Relaxed surfaces of YCuSe2 (P21/c)

Miller indices refer to the conventional cell with roughly a = 6.6 Å, b = 7.2 Å, c = 7.0 Å, beta = 98.3°. A slab's termination, or an adsorbate's site, needn't be the most stable one. Unless it was free, the lattice is the bulk crystal's, which may come from another functional.

A (102) slab (16 Cu, 32 Se and 16 Y atoms), relaxed in r2SCAN:
64
Lattice="7.2905 0 0 0 15.6785 0 0 0 26.1088" pbc="T T F"
Se 1.881 1.411 8.142
Se 2.871 5.379 8.065
Se 1.765 9.25 8.142
Se 0.774 13.218 8.065
Se 5.401 2.319 8.465
Y 0.487 3.815 8.54
Se 5.535 10.158 8.465
Y 3.158 11.654 8.54
Cu 1.238 6.983 8.744
Cu 2.407 14.823 8.744
Se 6.341 6.223 9.042
Se 4.595 14.062 9.042
Y 6.939 0.05 9.307
Y 3.997 7.89 9.307
Cu 4.725 4.44 9.466
Cu 6.21 12.279 9.466
Cu 2.526 5.225 10.504
Cu 1.119 13.064 10.504
Y 3.439 1.894 10.574
Y 0.206 9.734 10.574
Se 0.967 3.444 11.22
Se 2.678 11.283 11.22
Se 1.945 7.462 11.402
Se 1.7 15.302 11.402
Se 5.621 0.467 11.787
Se 5.315 8.307 11.787
Se 4.46 4.299 11.919
Se 6.475 12.139 11.919
Y 6.885 5.892 12.074
Y 4.051 13.731 12.074
Cu 6.191 2.712 12.422
Cu 4.745 10.551 12.422
Cu 1.1 3.213 13.687
Cu 2.546 11.052 13.687
Y 0.406 0.033 14.034
Y 3.239 7.872 14.034
Se 2.83 1.625 14.19
Se 0.815 9.465 14.19
Se 1.669 5.457 14.322
Se 1.976 13.297 14.322
Se 5.591 6.302 14.707
Se 5.345 14.141 14.707
Se 6.324 2.481 14.888
Se 4.612 10.32 14.888
Y 3.852 4.03 15.534
Y 7.084 11.87 15.534
Cu 4.765 0.7 15.605
Cu 6.171 8.539 15.605
Cu 2.565 1.485 16.643
Cu 1.08 9.324 16.643
Y 0.352 5.874 16.801
Y 3.293 13.714 16.801
Se 2.696 7.541 17.066
Se 0.95 15.381 17.066
Cu 4.883 6.781 17.365
Cu 6.052 14.62 17.365
Y 6.804 2.11 17.569
Se 1.889 3.606 17.644
Y 4.132 9.949 17.569
Se 1.756 11.445 17.644
Se 4.419 0.546 18.044
Se 5.41 4.514 17.967
Se 6.517 8.385 18.044
Se 5.526 12.353 17.967

A (11-1) slab (12 Cu, 24 Se and 12 Y atoms), relaxed in r2SCAN:
48
Lattice="9.1255 0 0 -4.242 8.8896 0 0 0 27.2123" pbc="T T F"
Se -1.682 4.302 7.54
Se 2.314 3.283 8.012
Se 5.237 1.188 8.548
Se 5.228 7.396 8.517
Cu -1.743 6.327 8.616
Y 4.777 4.464 8.793
Cu 7.062 2.582 9.096
Y 2.415 0.724 9.247
Y 0.326 4.387 9.725
Y 2.817 8.364 9.856
Se -0.189 1.604 10.137
Se -0.363 7.254 10.235
Se 2.78 5.631 10.66
Cu -2.984 6.672 10.754
Cu 5.122 1.895 10.881
Se 6.241 4.199 11.222
Se 2.787 1.704 11.86
Cu 3.951 3.918 11.972
Cu -1.463 8.133 12.242
Se 6.399 0.401 12.377
Se 5.234 7.598 12.819
Se 0.297 4.419 12.886
Y -0.138 1.618 12.997
Y 2.257 6.525 13.376
Y -2.257 5.433 13.837
Y 4.38 1.451 14.216
Se -0.297 7.54 14.327
Se 3.891 4.361 14.394
Se 6.968 2.668 14.835
Cu 1.463 3.825 14.97
Cu 5.174 8.04 15.24
Se 1.455 1.364 15.352
Se 2.884 7.759 15.99
Cu 8.246 1.173 16.331
Cu 2.984 5.286 16.459
Se -2.78 6.328 16.552
Se 0.363 4.705 16.977
Se 4.431 1.465 17.075
Y 6.308 3.594 17.356
Y -0.326 7.571 17.487
Y 1.827 2.344 17.966
Cu 6.306 0.487 18.116
Y 4.349 7.495 18.419
Cu 1.743 5.632 18.596
Se 8.131 1.881 18.664
Se 3.898 4.562 18.695
Se -2.314 8.675 19.201
Se 1.682 7.657 19.672

A (011) slab (12 Cu, 24 Se and 12 Y atoms), relaxed in r2SCAN:
48
Lattice="6.6232 0 0 -0.7786 10.1127 0 0 0 29.3851" pbc="T T F"
Se 3.472 7.386 7.783
Se -0.045 9.162 7.974
Se 6.235 4.07 8.15
Y 1.335 1.78 8.617
Cu 2.212 9.228 8.575
Cu 4.353 5.529 8.924
Se 4.041 1.178 9.043
Y 1.117 6.443 8.971
Se 2.581 4.301 10.169
Y 4.726 8.856 10.172
Y 5.199 3.348 10.853
Se 5.709 6.275 11.026
Cu 2.887 0.653 11.106
Se 0.454 1.098 11.062
Se 2.089 8.191 11.334
Cu 3.344 6.167 11.646
Cu 2.449 4.028 12.645
Se 3.721 1.983 13.03
Cu 3.035 9.569 13.168
Se 0.104 3.848 13.268
Se 5.367 8.936 13.307
Y 0.657 6.744 13.495
Y 1.072 1.212 13.955
Se 3.312 5.832 14.174
Se 1.754 9.138 15.211
Y 4.773 3.645 15.43
Y 4.409 8.226 15.89
Se 5.741 1.009 16.117
Se -0.301 6.034 16.078
Cu 2.031 5.4 16.217
Se 2.124 2.874 16.355
Cu 3.396 0.829 16.74
Cu 1.722 8.802 17.739
Se 2.977 6.778 18.051
Se 5.39 3.758 18.323
Cu 2.957 4.203 18.279
Se -0.643 8.695 18.36
Y 0.646 1.509 18.532
Se 3.264 0.556 19.217
Y 0.34 6.114 19.213
Se 1.804 3.678 20.342
Y 3.949 8.527 20.414
Cu 0.713 9.44 20.461
Y 4.51 3.077 20.769
Cu 2.854 5.741 20.811
Se 6.233 0.786 21.235
Se 5.111 5.808 21.411
Se 1.593 7.584 21.602

A (110) slab (12 Cu, 24 Se and 12 Y atoms), relaxed in r2SCAN:
48
Lattice="7.0513 0 0 0.7314 9.8226 0 0 0 29.7682" pbc="T T F"
Se 6.165 7.447 7.592
Y 6.253 0.513 8.599
Se 4.223 2.575 8.765
Se 2.564 9.115 8.864
Y 5.952 4.96 9.119
Cu 0.932 7.419 9.05
Se 0.709 2.796 9.207
Cu 4.577 7.919 9.276
Cu 3.544 0.622 10.162
Se 0.865 5.907 10.86
Se 4.287 6.188 10.95
Y 2.751 3.689 11.037
Se 6.454 9.532 11.11
Cu 7.094 1.738 11.3
Y 2.277 8.298 11.666
Se 2.328 1.175 12.285
Se 5.503 3.252 12.541
Y 6.218 6.015 13.223
Cu 0.675 2.659 13.559
Y 5.077 0.644 13.762
Se 1.992 4.673 13.836
Se 4.177 8.014 13.866
Se 0.652 8.289 14.133
Cu 4.197 3.738 14.54
Cu 3.586 6.085 15.228
Se 7.131 1.534 15.635
Se 3.606 1.808 15.902
Se 5.79 5.149 15.933
Y 2.705 9.178 16.006
Cu 7.107 7.164 16.21
Y 1.564 3.807 16.545
Se 2.279 6.57 17.227
Se 5.454 8.647 17.483
Y 5.506 1.525 18.102
Cu 0.689 8.085 18.468
Se 1.329 0.29 18.658
Y 5.032 6.134 18.731
Se 3.496 3.634 18.818
Se 6.918 3.916 18.909
Cu 4.238 9.201 19.606
Cu 3.206 1.903 20.492
Y 1.831 4.863 20.649
Se 7.074 7.026 20.561
Cu 6.851 2.404 20.718
Se 5.218 0.708 20.904
Se 3.559 7.248 21.003
Y 1.529 9.309 21.169
Se 1.617 2.376 22.177
